Relaxed crystal structures

CaMn2O5 (C2/m), relaxed in r2SCAN+U:
{"group": "C2/m", "cell": {"a": 11.457, "b": 2.883, "c": 5.244, "beta": 97.37}, "sites": [["Ca", "2c", 0, 0, 0.5], ["Mn", "4i", 0.1548, 0, 0.0984], ["O", "2a", 0, 0, 0], ["O", "4i", 0.636, 0, 0.3282], ["O", "4i", 0.6757, 0, 0.8599]]}

LiMn2O4 (P2/m), relaxed in r2SCAN+U:
{"group": "P2/m", "cell": {"a": 5.009, "b": 2.807, "c": 4.803, "beta": 98.31}, "sites": [["Mn", "1a", 0, 0, 0], ["Mn", "1h", 0.5, 0.5, 0.5], ["Li", "1c", 0, 0, 0.5], ["O", "2m", 0.3039, 0, 0.2997], ["O", "2n", 0.8533, 0.5, 0.1981]]}

KMn2O4 (C2/m), relaxed in r2SCAN+U:
{"group": "C2/m", "cell": {"a": 10.626, "b": 5.713, "c": 6.451, "beta": 103.08}, "sites": [["K", "4i", 0.1557, 0, 0.4919], ["Mn", "4g", 0, 0.2517, 0], ["Mn", "4i", 0.2517, 0, 0.0034], ["O", "4i", 0.0681, 0, 0.8558], ["O", "4i", 0.4309, 0, 0.1427], ["O", "8j", 0.2106, 0.2507, 0.1714]]}

MnO (Fm-3m), relaxed in r2SCANh:
{"group": "Fm-3m", "cell": {"a": 4.415}, "sites": [["Mn", "4a", 0, 0, 0], ["O", "4b", 0.5, 0.5, 0.5]]}
